Relaxed structures: Pn-3m Cu2O(111) on P63/mmc K3As(0001)

1 cell of Cu2O(111) on 1 of K3As(0001), with [01-1] along [11-20]; the film is strained by −4.0% and −4.0% in the plane and +6.8% along its normal. The learned potential PET-MAD placed the film on the substrate, for up to three pairs of terminations. DFT then relaxed up to 6 Å on each side of the interface, with the rest of the substrate held and the rest of the film rigid, and the same atoms of each slab alone.

The interface (5 As, 36 Cu, 15 K and 18 O atoms), relaxed in r2SCAN+rVV10:
74
Lattice="5.7547 0 0 -2.8774 4.9838 0 0 0 60.48" pbc="T T F"
K 0.006 3.327 6.897
As 2.871 1.655 8.65
K 0.006 0.001 8.655
K -0.001 3.322 10.396
K 2.877 1.661 12.08
K 0 0 13.789
As 0 3.322 13.789
K 2.877 1.661 15.498
K 0 3.322 17.165
K 0 0 18.874
As 2.877 1.661 18.874
K 0 3.322 20.583
K 2.877 1.661 22.25
K 0 0 23.959
As 0 3.322 23.959
K 2.877 1.661 25.668
K 0.001 3.348 27.195
As 2.878 1.578 28.993
K 2.877 4.84 29.122
K -0.003 3.019 30.201
Cu 2.878 1.736 31.428
O 0.01 0.552 31.469
Cu -1.5 4.692 32.304
Cu 1.518 4.696 32.301
Cu 0.029 1.884 32.767
O 0.011 3.763 32.768
O 2.896 1.986 33.603
Cu 2.894 3.628 34.472
Cu 1.528 1.167 34.6
Cu 4.267 1.169 34.595
Cu 0.017 3.712 34.601
O 0.019 0.306 35.338
O 0.019 3.613 36.426
Cu 0.019 0.29 37.174
Cu 2.899 0.293 37.172
Cu -1.42 2.784 37.173
Cu 1.458 2.786 37.175
O 2.897 1.954 37.944
O 0.019 0.292 39.019
Cu 0.021 1.955 39.786
Cu 2.897 1.952 39.789
Cu -1.419 4.447 39.79
Cu 1.457 4.445 39.788
O 0.02 3.615 40.558
O 2.897 1.954 41.634
Cu 1.457 1.123 42.402
Cu 4.336 1.125 42.404
Cu 0.019 3.613 42.403
Cu 2.899 3.616 42.401
O 0.02 0.292 43.173
O 0.019 3.615 44.248
Cu 0.019 0.29 45.018
Cu 2.899 0.293 45.015
Cu -1.42 2.784 45.017
Cu 1.458 2.786 45.019
O 2.897 1.954 45.787
O 0.019 0.292 46.863
Cu 0.021 1.955 47.63
Cu 2.897 1.952 47.632
Cu -1.419 4.447 47.633
Cu 1.457 4.445 47.631
O 0.02 3.615 48.402
O 2.896 1.95 49.451
Cu 1.448 1.111 50.18
Cu 4.345 1.113 50.182
Cu 2.899 3.624 50.18
Cu 0.025 3.615 50.254
O 0.018 0.289 50.948
O 0.022 3.608 52.106
Cu 0.03 0.291 52.838
Cu 2.898 0.337 52.793
Cu -1.463 2.753 52.791
Cu 1.506 2.755 52.795
O 2.9 1.947 53.608

The strained slab of Pn-3m Cu2O(111) alone (36 Cu and 18 O atoms), relaxed in r2SCAN+rVV10:
54
Lattice="5.7547 0 0 -2.8774 4.9838 0 0 0 35.84" pbc="T T F"
O 5.608 0.011 6.71
Cu -0.074 1.62 7.523
Cu -1.611 4.205 7.5
Cu 1.303 4.254 7.521
Cu 2.49 1.31 7.625
O -0.141 3.338 8.192
O 2.918 1.972 9.344
Cu -0.026 3.523 10.045
Cu 4.315 1.104 10.133
Cu 2.88 3.618 10.113
Cu 1.502 1.14 10.162
O 0.031 0.299 10.858
O 0.024 3.615 11.897
Cu 0.024 0.288 12.685
Cu 2.903 0.291 12.682
Cu -1.416 2.782 12.684
Cu 1.463 2.784 12.686
O 2.901 1.952 13.454
O 0.024 0.29 14.53
Cu 2.901 1.95 15.299
Cu 0.026 1.953 15.296
Cu -1.415 4.445 15.3
Cu 1.462 4.443 15.298
O 0.024 3.613 16.069
O 2.901 1.952 17.144
Cu 1.462 1.121 17.913
Cu 4.34 1.123 17.915
Cu 0.024 3.611 17.914
Cu 2.903 3.614 17.911
O 0.024 0.29 18.683
O 0.024 3.613 19.759
Cu 0.024 0.288 20.528
Cu 2.903 0.291 20.526
Cu -1.416 2.782 20.527
Cu 1.463 2.784 20.529
O 2.901 1.952 21.298
O 0.024 0.29 22.373
Cu 2.901 1.95 23.143
Cu 0.026 1.953 23.14
Cu -1.415 4.445 23.144
Cu 1.462 4.443 23.142
O 0.024 3.613 23.912
O 2.9 1.948 24.962
Cu 1.453 1.109 25.691
Cu 4.349 1.111 25.692
Cu 2.903 3.622 25.691
Cu 0.029 3.613 25.765
O 0.023 0.287 26.458
O 0.027 3.606 27.617
Cu 0.035 0.289 28.348
Cu 2.902 0.335 28.303
Cu -1.458 2.751 28.301
Cu 1.51 2.753 28.306
O 2.904 1.945 29.118
